Relaxed structures: Si0.9375Sn0.0625/Si on Si0.71875Ge0.28125(001)

Each layer is strained to the substrate's lattice, and an alloy is one quasirandom cell.

A superlattice of the two layers (Si94Sn2), relaxed in r2SCAN:
96
Lattice="7.7683 0 0 0 7.7683 0 0 0 32.6615" pbc="T T T"
Si 3.896 3.889 0.697
Si 7.754 3.885 0.707
Si 3.885 7.762 0.719
Si 7.765 7.766 0.729
Si 1.947 3.888 2.019
Si 5.819 3.888 2.078
Si 1.947 7.762 2.076
Si 5.82 7.762 2.084
Si 5.812 1.943 3.428
Si 1.955 1.972 3.38
Si 1.943 5.793 3.404
Si 5.822 5.824 3.45
Si 0.022 1.964 4.721
Si 3.86 1.963 4.781
Si 0.02 5.8 4.779
Si 3.86 5.801 4.788
Si 0.112 0.029 6.033
Si 3.764 0 6.084
Si 0.003 3.848 6.143
Si 3.881 3.88 6.191
Si 1.913 0.027 7.517
Sn 5.844 0.024 7.533
Si 1.918 3.862 7.527
Si 5.85 3.85 7.535
Si 1.825 5.828 8.822
Si 1.936 1.948 8.936
Si 5.953 5.699 8.937
Si 5.825 2.059 9.051
Si 0.023 1.966 10.346
Si 0.034 5.802 10.338
Sn 3.859 5.808 10.341
Si 3.857 1.972 10.356
Si 0.004 0.004 11.682
Si 0.037 3.881 11.73
Si 3.885 0.121 11.788
Si 3.855 3.772 11.84
Si 1.921 0.025 13.092
Si 5.851 0.025 13.085
Si 5.852 3.864 13.094
Si 1.92 3.863 13.153
Si 1.942 5.841 14.445
Si 5.829 5.83 14.423
Si 1.912 1.929 14.493
Si 5.86 1.942 14.469
Si 3.891 1.937 15.797
Si 3.89 5.833 15.79
Si 7.764 5.834 15.795
Si 7.764 1.937 15.854
Si 3.887 3.887 17.144
Si -0.001 3.898 17.166
Si 3.891 7.767 17.154
Si 7.763 7.756 17.177
Si 1.948 3.891 18.506
Si 5.822 3.891 18.509
Si 1.948 7.763 18.51
Si 5.822 7.763 18.52
Si 1.944 1.944 19.855
Si 5.825 1.945 19.86
Si 1.948 5.826 19.866
Si 5.821 5.824 19.87
Si 0.001 1.944 21.209
Si 3.884 1.944 21.212
Si 0.001 5.826 21.212
Si 3.884 5.826 21.223
Si 0.001 0.001 22.562
Si 3.884 0.003 22.567
Si 0.001 3.884 22.563
Si 3.884 3.882 22.568
Si 1.942 0.001 23.916
Si 5.827 0.001 23.916
Si 1.941 3.883 23.916
Si 5.827 3.883 23.916
Si 1.942 1.943 25.267
Si 5.827 1.942 25.269
Si 1.942 5.826 25.266
Si 5.827 5.826 25.267
Si 0.001 1.943 26.619
Si 3.883 1.943 26.619
Si 0.001 5.825 26.618
Si 3.883 5.825 26.618
Si 0.002 0 27.967
Si 3.882 0 27.968
Si 0.001 3.884 27.971
Si 3.883 3.884 27.972
Si 1.941 0.001 29.323
Si 5.827 0.001 29.312
Si 1.941 3.883 29.326
Si 5.827 3.883 29.322
Si 1.941 1.94 30.679
Si 5.827 1.936 30.669
Si 1.939 5.827 30.675
Si 5.828 5.832 30.664
Si 3.889 1.936 32.024
Si 7.762 1.936 32.029
Si 3.889 5.831 32.015
Si 7.762 5.83 32.025
